Relaxed structures: amorphous Hf90Al10 oxynitride with 14% N

A learned potential made each cell by melting and quenching, and DFT then relaxed it at 0 K.

A cell of the glass, with its volume free (Al3Hf32N9O55), relaxed in r2SCAN+rVV10:
99
Lattice="10.6729 0 0 0 10.6729 0 0 0 10.6729" pbc="T T T"
N 8.859 5.615 0.166
O 1.93 3.117 0.5
O 1.441 8.793 0.451
Hf 2.105 6.834 0.658
O 7.714 2.855 0.849
Hf 7.057 9.959 1.072
O 9.09 10.4 1.304
O 0.892 5.515 1.524
O 3.851 7.512 1.509
O 9.862 7.734 1.465
O 0.595 0.791 1.582
O 10.16 3.582 1.579
Hf 5.759 6.716 1.626
Hf 2.437 1.604 1.743
Hf 9.254 1.746 1.788
Hf 5.812 2.688 1.831
O 3.168 10.238 1.896
Hf 0.209 9.445 1.967
N 5.858 4.684 2.18
Hf 9.294 5.648 2.177
N 5.982 8.737 2.341
O 7.062 1.071 2.391
O 7.584 6.637 2.92
N 4.475 1.667 3.046
O 1.743 8.349 3.102
Hf 3.884 8.843 3.207
N 1.852 2.67 3.328
Hf 1.314 4.6 3.423
O 8.391 4.257 3.462
O 3.109 5.395 3.456
O 10.465 6.176 3.689
O 9.47 1.605 3.755
O 5.292 6.733 4.02
O 10.542 9.815 3.973
O 7.932 9.854 4.014
Hf 6.573 5.022 4.069
Hf 6.857 8.266 4.198
Hf 6.111 0.753 4.268
Al 9.237 0.098 4.743
O 2.707 10.467 4.711
Hf 2.975 1.875 4.775
O 6.436 3.064 4.806
N 5.315 9.53 4.768
Hf 1.329 8.922 5.044
Hf 8.649 2.956 5.08
O 10.527 3.849 5.054
O 3.248 7.967 5.122
Hf 3.622 5.95 5.304
O 1.562 5.402 5.41
O 7.773 1.096 5.532
Hf 10.011 5.876 5.585
O 4.74 1.219 5.826
O 3.41 3.711 5.847
O 8.047 7.245 5.754
O 8.225 4.827 6.059
O 5.615 5.25 6.053
O 1.541 1.892 6.178
N 0.227 7.63 6.27
Hf 4.017 9.905 6.303
O 9.757 10.432 6.444
Hf 1.319 3.737 6.685
Hf 5.193 3.187 6.812
O 9.233 2.541 7.044
Al 7.065 6.158 7.11
Hf 9.228 8.57 7.06
O 2.216 9.233 7.091
O 7.449 9.625 7.203
O 10.415 5.047 7.447
O 2.92 6.301 7.383
Hf 8.17 0.845 7.664
O 6.558 2.053 7.82
O 5.719 7.265 7.798
Al 8.983 4.081 7.854
Hf 1.461 7.623 8.042
O 4.956 10.053 8.037
O 4.01 2.05 8.127
O 7.366 4.763 8.303
O 4.615 4.374 8.405
O 8.192 7.301 8.356
O 1.523 3.652 8.721
O 10.393 8.635 8.732
Hf 4.33 6.256 8.929
Hf 6.582 8.896 8.9
Hf 5.407 0.986 9.308
N 7.431 0.22 9.512
O 9.329 3.495 9.511
O 3.091 7.883 9.496
Hf 3.284 3.231 9.628
O 0.674 6.392 9.767
Hf 9.402 7.465 10.169
O 3.238 0.998 10.291
Hf 7.36 4.428 10.301
Hf 0.291 4.296 10.43
O 3.159 5.336 10.386
O 5.913 6.074 10.377
N 5.337 9.822 10.518
O 5.193 2.726 10.595
Hf 3.329 9.709 10.643
O 7.606 8.318 10.66

A cell of the glass, with its volume free (Al3Hf32N9O55), relaxed in r2SCAN+rVV10:
99
Lattice="10.7894 0 0 0 10.7894 0 0 0 10.7894" pbc="T T T"
O 10.123 8.145 0.129
O 6.376 7.571 0.477
Hf 10.653 3.867 0.57
O 4.535 9.508 0.62
O 8.072 9.667 0.58
Hf 8.739 1.046 0.758
O 2.001 0.627 1.001
O 0.446 5.848 1.021
Hf 6.144 3.042 1.093
O 1.856 3.403 1.139
O 4.198 2.105 1.178
N 7.143 4.856 1.219
O 10.334 2.081 1.461
O 3.932 6.744 1.453
Hf 6.36 9.172 1.606
Hf 3.781 0.074 1.965
Hf 9.545 8.645 2.005
O 9.96 10.595 2.162
O 7.495 1.976 2.271
O 4.89 4.257 2.258
O 9.897 4.38 2.484
Hf 0.722 0.975 2.575
O 5.644 0.024 2.71
Hf 3.17 3.412 2.699
O 0.554 8.101 2.797
Hf 8.082 5.082 2.982
Hf 0.273 6.037 3.115
O 7.874 9.44 3.106
O 2.966 9.563 3.143
Hf 4.66 6.224 3.184
N 8.877 6.965 3.153
O 5.84 7.914 3.175
O 2.145 5.052 3.364
O 2.932 1.535 3.479
Hf 7.319 0.685 3.885
O 0.668 2.546 3.943
O 6.459 5.746 4.289
O 0.884 10.692 4.439
Hf 7.367 7.877 4.542
Hf 1.747 8.768 4.454
N 9.063 1.311 4.615
O 7.99 3.768 4.649
O 4.2 4.27 4.655
O 3.645 7.078 4.734
O 1.215 6.822 4.919
O 6.013 1.843 4.956
O 10.331 5.155 4.965
Hf 9.901 3.134 5.205
Hf 1.905 1.611 5.347
O 7.67 9.87 5.433
Hf 6.174 3.987 5.492
Hf 2.466 5.215 5.481
O 10.571 8.685 5.532
Hf 9.765 10.54 5.718
N 1.869 3.408 6.247
O 8.455 6.927 6.202
O 3.459 0.733 6.312
Al 5.095 1.291 6.311
O 2.717 9.044 6.308
Hf 10.468 6.861 6.367
N 6.084 8.036 6.376
O 0.214 1.263 6.499
Hf 4.162 7.647 6.698
O 3.896 5.652 6.945
O 5.119 2.761 7.244
Al 7.148 9.65 7.152
O 9.906 3.603 7.269
N 6.798 4.717 7.305
O 1.228 5.85 7.312
O 5.865 0.116 7.408
N 9.056 10.346 7.661
Hf 7.101 6.713 7.755
Hf 3.148 10.31 7.991
Hf 1.145 3.945 8.094
O 7.735 2.129 8.234
Hf 4.768 4.524 8.425
O 10.18 7.64 8.365
Hf 10.627 0.874 8.504
O 4.118 8.691 8.533
O 1.324 10.385 8.588
Hf 8.476 3.908 8.664
O 7.283 8.634 8.666
Hf 6.033 1.541 8.998
O 3.894 1.001 9.237
O 2.961 3.864 9.166
N 5.403 6.236 9.309
O 8.099 5.867 9.421
Hf 9.061 9.124 9.398
N 0.773 2.396 9.511
O 10.613 4.893 9.491
O 5.722 3.377 9.883
O 2.346 7.226 9.923
Hf 0.479 6.783 9.968
O 9.816 0.122 10.142
Hf 2.593 2.159 10.408
O 8.859 3.017 10.497
Hf 4.231 7.609 10.467
Al 6.795 6.009 10.641
O 6.764 1.15 10.773

A cell of the glass, with its volume free (Al5Hf31N9O56), relaxed in r2SCAN+rVV10:
101
Lattice="10.6151 0 0 0 10.6151 0 0 0 10.6151" pbc="T T T"
N 8.268 2.193 0.07
N 6.865 8.148 0.147
Al 9.169 3.705 0.439
O 5.614 0.509 0.6
O 8.212 10.134 0.593
O 5.273 3.01 0.652
O 2.726 0.178 0.992
Hf 1.007 7.027 0.978
O 0.161 0.154 1.102
O 1.645 2.542 1.113
Hf 8.149 6.857 1.06
O 5.037 5.559 1.292
O 4.576 8.079 1.299
Hf 8.982 1.049 1.628
Al 3.332 9.263 1.671
Hf 6.486 9.55 1.679
O 2.171 5.574 1.837
O 9.923 7.106 1.847
Hf 4.235 1.501 1.878
O 10.056 4.115 1.882
Al 1.368 0.982 2.079
Hf 5.852 4.062 2.432
O 3.609 3.38 2.576
O 7.433 5.51 2.598
N 2.131 8.19 2.554
Hf 1.431 3.906 2.702
Hf 3.806 6.615 2.705
O 4.632 10.115 2.69
O 7.656 3.001 2.92
O 7.442 8.102 2.866
N 7.758 0.213 3.025
O 0.059 1.762 3.046
O 2.591 0.893 3.362
N 5.316 1.844 3.691
Hf 9.031 4.421 3.703
N 4.985 5.103 3.954
O 0.243 5.052 4.143
Hf 8.632 9.465 4.242
Hf 6.608 6.643 4.28
O 4.779 7.635 4.257
O 9.93 7.871 4.401
Hf 1.338 8.245 4.519
Hf 4.041 0.024 4.64
Hf 7.244 1.846 4.635
N 1.906 3.277 4.576
Hf 3.988 3.184 4.708
O 2.432 6.447 4.672
O 9.257 2.787 4.931
O 0.046 10.275 4.938
Hf 0.445 1.825 5.097
O 8.275 5.684 5.065
O 7.444 8.222 5.437
O 2.735 9.357 5.439
O 7.859 0.152 5.662
O 6.525 3.22 5.912
Hf 1.388 4.836 5.99
Hf 4.037 6.469 6.027
N 3.505 1.433 6.095
O 5.365 10.017 6.097
O 5.979 6.122 6.21
Hf 9.255 7.081 6.259
O 3.804 4.311 6.433
O 0.547 7.973 6.626
Al 6.996 9.511 6.669
O 10.248 1.325 6.913
O 10.362 5.5 6.975
O 1.412 3.218 7.127
Hf 10.612 9.943 7.144
O 2.378 6.097 7.249
O 8.825 8.949 7.292
Hf 6.75 4.658 7.418
O 4.046 7.922 7.482
Hf 3.924 10.062 7.602
Hf 3.302 2.65 7.743
O 8.115 6.289 7.758
O 1.855 9.708 8.012
O 8.429 3.732 8.137
O 6.44 9.01 8.301
O 7.507 0.857 8.476
O 4.544 1.091 8.626
Hf 9.22 1.866 8.635
Hf 2.224 7.509 8.638
O 5.493 3.452 8.661
Hf 9.616 5.522 8.899
O 5.77 5.92 8.932
O 1.9 1.597 9.137
N 10.047 10.496 9.096
Hf 8.273 9.166 9.408
O 2.901 3.921 9.496
O 3.808 9.281 9.499
Hf 5.22 7.838 9.589
Hf 6.177 1.754 9.717
O 0.841 6.152 9.659
O 10.444 3.546 9.755
O 9.249 7.47 9.85
O 3.512 6.59 9.891
Al 1.507 3.054 10.042
Hf 1.304 10.46 9.962
Hf 4.569 4.801 10.08
O 1.507 8.519 10.389
O 8.348 5.15 10.572

A cell of the glass, with its volume free (Al3Hf32N9O55), relaxed in r2SCAN+rVV10:
99
Lattice="10.6631 0 0 0 10.6631 0 0 0 10.6631" pbc="T T T"
N 2.967 9.998 0.04
Hf 3.703 1.399 0.057
O 6.426 7.23 0.12
O 6.66 9.697 0.53
O 0.047 0.726 0.594
O 4.88 5.093 0.596
O 2.28 5.709 0.574
O 7.465 4.274 0.696
O 2.358 2.845 0.922
O 5.548 2.284 1.139
Al 3.78 6.495 1.191
O 0.942 8.959 1.227
O 10.546 3.566 1.277
Hf 10.314 7.43 1.466
O 8.469 6.516 1.597
N 4.288 8.147 1.782
Hf 7.208 8.056 1.798
Hf 6.354 0.525 1.948
Hf 8.997 4.636 1.943
O 4.151 0.473 1.999
Hf 5.813 3.997 2.044
Hf 1.641 4.465 2.005
Hf 2.737 9.667 2.137
O 8.239 1.073 2.278
O 9.094 8.928 2.261
Hf 10.077 0.094 2.449
N 0.079 5.819 2.728
O 3.338 5.665 2.793
O 6.255 6.467 3.14
N 6.336 9.362 3.2
N 7.621 4.054 3.384
O 1.275 10.58 3.378
O 10.146 1.828 3.596
O 4.738 3.621 3.745
Hf 4.87 7.933 3.784
O 1.738 3.839 3.945
O 6.456 1.277 3.996
O 3.162 8.957 4.045
Hf 8.303 2.312 4.424
Al 7.163 5.551 4.452
Hf 3.294 5.002 4.719
O 8.825 10.299 4.737
Hf 10.482 5.675 4.757
N 8.695 6.581 4.929
Hf 0.773 2.367 5.039
Hf 6.858 10.072 5.007
O 2.851 1.636 5.113
Hf 4.854 2.044 5.103
O 9.869 3.846 5.057
O 4.279 6.636 5.243
O 1.674 6.212 5.342
Hf 2.476 10.213 5.498
O 4.839 10.59 5.455
O 6.276 8.271 5.76
O 6.844 2.851 5.91
O 0.798 8.922 5.945
O 0.87 0.695 6.15
O 9.227 1.692 6.238
O 3.963 3.793 6.225
N 6.402 5.601 6.251
Hf 9.894 10.28 6.487
Hf 7.787 7.093 6.61
O 1.294 3.344 6.779
O 3.429 8.551 6.809
Hf 1.72 7.447 6.999
O 7.157 0.089 7.214
O 4.929 1.832 7.187
Hf 4.853 7.079 7.227
Hf 5.775 3.873 7.313
O 3.026 0.192 7.388
O 0.054 5.987 7.449
O 8.921 8.597 7.482
Hf 5.018 10.381 7.582
Hf 2.844 2.203 7.667
O 3.028 6.07 7.737
Al 0.367 4.29 7.935
Hf 8.338 1.992 8.117
O 9.701 0.194 8.426
N 5.842 8.593 8.437
O 5.279 5.485 8.605
O 8.128 6.294 8.577
O 7.197 3.609 8.677
O 0.956 8.389 8.705
O 9.93 3.14 8.769
Hf 9.883 7.263 8.995
O 3.992 3.167 9.126
O 1.519 4.177 9.245
Hf 7.813 9.811 9.155
N 1.913 1.333 9.363
O 4.976 0.294 9.512
Hf 3.32 5.119 9.536
O 7.727 1.014 9.713
Hf 6.824 5.493 9.902
O 3.808 7.145 10.013
Hf 1.11 10.092 9.953
O 9.185 8.691 10.23
Hf 0.596 2.542 10.32
Hf 4.801 8.827 10.367
O 10.364 6.214 10.541

A cell of the glass, with its volume free (Al3Hf32N9O55), relaxed in r2SCAN+rVV10:
99
Lattice="10.8036 0 0 0 10.8036 0 0 0 10.8036" pbc="T T T"
Al 2.236 8.935 0.044
O 8.008 3.543 0.132
O 5.19 4.55 0.175
O 6.231 9.449 0.243
O 10.346 5.164 0.355
Hf 1.501 5.443 0.351
O 3.919 8.491 0.44
O 6.009 6.946 0.756
O 10.543 2.385 0.895
Hf 10.055 10.078 0.952
O 8.278 0.394 1.121
Hf 7.019 5.096 1.087
Hf 9.612 6.926 1.127
O 5.326 1.906 1.374
O 3.351 6.181 1.365
O 2.047 1.336 1.507
O 1.373 9.461 1.489
Hf 8.641 2.345 1.648
O 2.053 4.031 1.684
O 0.735 6.609 1.908
N 8.228 6.138 2.338
Hf 5.103 7.962 2.351
Hf 0.838 2.72 2.631
O 7.061 3.693 2.646
N 9.671 8.47 2.726
O 9.987 0.357 2.847
Hf 2.324 10.651 2.865
Hf 7.789 10.343 3.024
O 9.792 3.362 3.145
Hf 3.254 5.091 3.098
N 6.751 8.56 3.246
O 3.842 9.368 3.201
Hf 5.685 2.189 3.296
O 7.79 1.643 3.441
O 5 6.285 3.53
O 5.969 0.199 3.602
Hf 0.645 7.689 3.6
Hf 8.299 7.346 3.91
O 3.737 1.177 4.023
O 1.205 1.261 3.97
O 4.687 3.903 4.002
O 1.959 3.682 4.203
O 2.12 6.276 4.188
O 1.22 9.538 4.221
Hf 8.381 3.329 4.692
Al 5.767 5.17 4.792
Hf 10.424 10.798 4.758
O 7.566 5.351 4.898
O 8.595 9.891 4.894
N 10.329 6.734 5.019
Hf 4.772 10.185 4.993
O 9.545 1.75 5.471
Hf 0.927 5.012 5.457
Hf 2.464 1.859 5.559
O 6.503 2.771 5.585
O 4.825 8.376 5.671
O 9.756 4.309 5.884
O 6.323 0.096 6.301
O 1 0.481 6.258
O 7.862 7.7 6.294
O 5.469 5.56 6.512
N 3.68 0.325 6.579
O 1.07 3.123 6.58
Hf 9.09 6.098 6.635
O 3.709 2.927 6.849
Hf 7.818 9.693 6.85
N 2.084 5.512 6.999
Hf 5.376 1.767 7.135
Hf 10.333 1.707 7.356
Hf 5.289 7.527 7.356
O 1.225 8.754 7.383
O 9.376 10.7 7.441
Hf 2.152 10.431 7.787
Al 6.287 4.854 7.938
O 8.006 4.947 7.929
Hf 2.316 3.794 8.158
O 10.365 6.098 8.237
Hf 1.714 7.075 8.229
O 1.398 1.477 8.413
N 6.501 8.92 8.406
O 5.807 3.29 8.489
N 3.762 7.963 8.617
O 9.377 2.697 8.683
O 5.856 6.23 8.971
O 5.302 0.898 9.081
Hf 9.423 4.517 9.466
O 2.845 5.401 9.509
O 0.827 3.8 9.62
Hf 4.912 9.778 9.647
O 2.785 10.301 9.776
O 3.168 2.669 9.897
Hf 7.331 8.007 10.154
O 0.222 0.101 10.278
Hf 4.328 6.52 10.344
O 1.439 7.454 10.263
Hf 1.267 1.788 10.442
Hf 5.05 2.635 10.354
O 8.175 6.081 10.422
N 9.132 8.593 10.75

A cell of the glass, with its volume free (Al4Hf30N8O54), relaxed in r2SCAN+rVV10:
96
Lattice="10.5877 0 0 0 10.5877 0 0 0 10.5877" pbc="T T T"
O 1.055 1.059 0.04
O 9.439 7.375 0.096
O 3.449 5.048 0.244
N 0.917 5.701 0.226
O 6.382 2.158 0.361
O 7.033 7.282 0.452
O 8.681 4.564 0.554
Hf 5.144 6.519 0.629
O 8.979 1.462 0.721
O 8.544 9.599 0.678
Hf 3.205 9.103 0.877
Hf 10.016 3.131 1.032
O 5.98 4.675 0.994
N 1.205 8.765 0.991
Hf 10.372 10.375 1.107
Hf 2.445 1.855 1.4
Hf 7.19 0.632 1.509
O 4.179 2.795 1.496
O 1.337 3.529 1.773
O 3.467 7.208 1.768
Hf 2.279 5.451 1.914
O 3.346 0.061 2.118
Hf 8.148 8.055 2.089
Hf 7.496 4.984 2.239
O 6.643 9.408 2.414
O 0.747 0.867 2.559
O 6.242 6.623 2.666
Al 0.799 8.204 2.857
N 9.816 9.139 2.877
O 9.196 3.733 2.953
O 8.799 6.365 3.039
O 5.883 1.252 3.066
O 0.97 6.457 3.147
O 8.478 1.026 3.256
O 3.815 4.878 3.266
Hf 4.743 2.95 3.468
O 2.845 2.07 3.599
Al 2.507 0.258 3.787
N 6.461 4.126 3.816
O 1.925 9.13 3.82
Hf 5.706 9.959 4.126
Hf 10.143 0.194 4.241
Hf 10.137 5.177 4.302
Hf 5.152 6.033 4.3
O 4.842 8.087 4.285
Hf 7.9 2.684 4.457
O 3.89 10.426 4.906
O 1.335 0.806 5.11
N 1.201 4.308 5.296
O 7.06 9.53 5.37
Hf 3.193 8.492 5.499
O 9.339 1.608 5.645
O 4.294 2.976 5.557
N 8.805 4.167 5.641
O 6.636 1.763 5.7
Hf 2.282 2.502 5.712
O 3.543 6.374 5.682
O 9.835 6.53 5.79
O 9.631 9.62 5.775
O 1.357 7.869 6.118
O 6.17 6.056 6.166
Hf 8.017 0.179 6.599
Hf 1.587 5.908 6.569
Hf 8.133 5.805 6.707
Al 5.15 1.882 6.854
O 3.435 1.36 7.273
Hf 9.794 3.163 7.264
N 3.885 8.434 7.378
Hf 10.46 8.644 7.372
O 1.137 2.472 7.497
Hf 4.761 6.585 7.647
N 6.082 0.362 7.666
O 0.351 5.003 7.951
O 2.968 5.374 7.992
O 0.929 10.155 8.021
O 8.606 1.762 8.076
O 8.403 4.497 8.214
O 8.803 7.051 8.228
O 8.762 9.68 8.219
O 5.581 2.819 8.442
O 6.264 7.973 8.381
Hf 2.038 1.002 8.701
O 0.795 7.476 8.746
Hf 4.928 9.564 8.668
Hf 6.965 1.454 9.13
O 5.326 5.558 9.311
Hf 1.854 4.464 9.448
Hf 7.845 8.446 9.546
Hf 9.583 5.535 9.571
O 10.53 3.477 9.721
O 3.392 10.439 9.841
O 2.894 2.722 9.878
O 4.511 8.182 10.249
O 6.534 10.265 10.17
Hf 4.92 3.591 10.258
Al 0.638 7.472 10.463
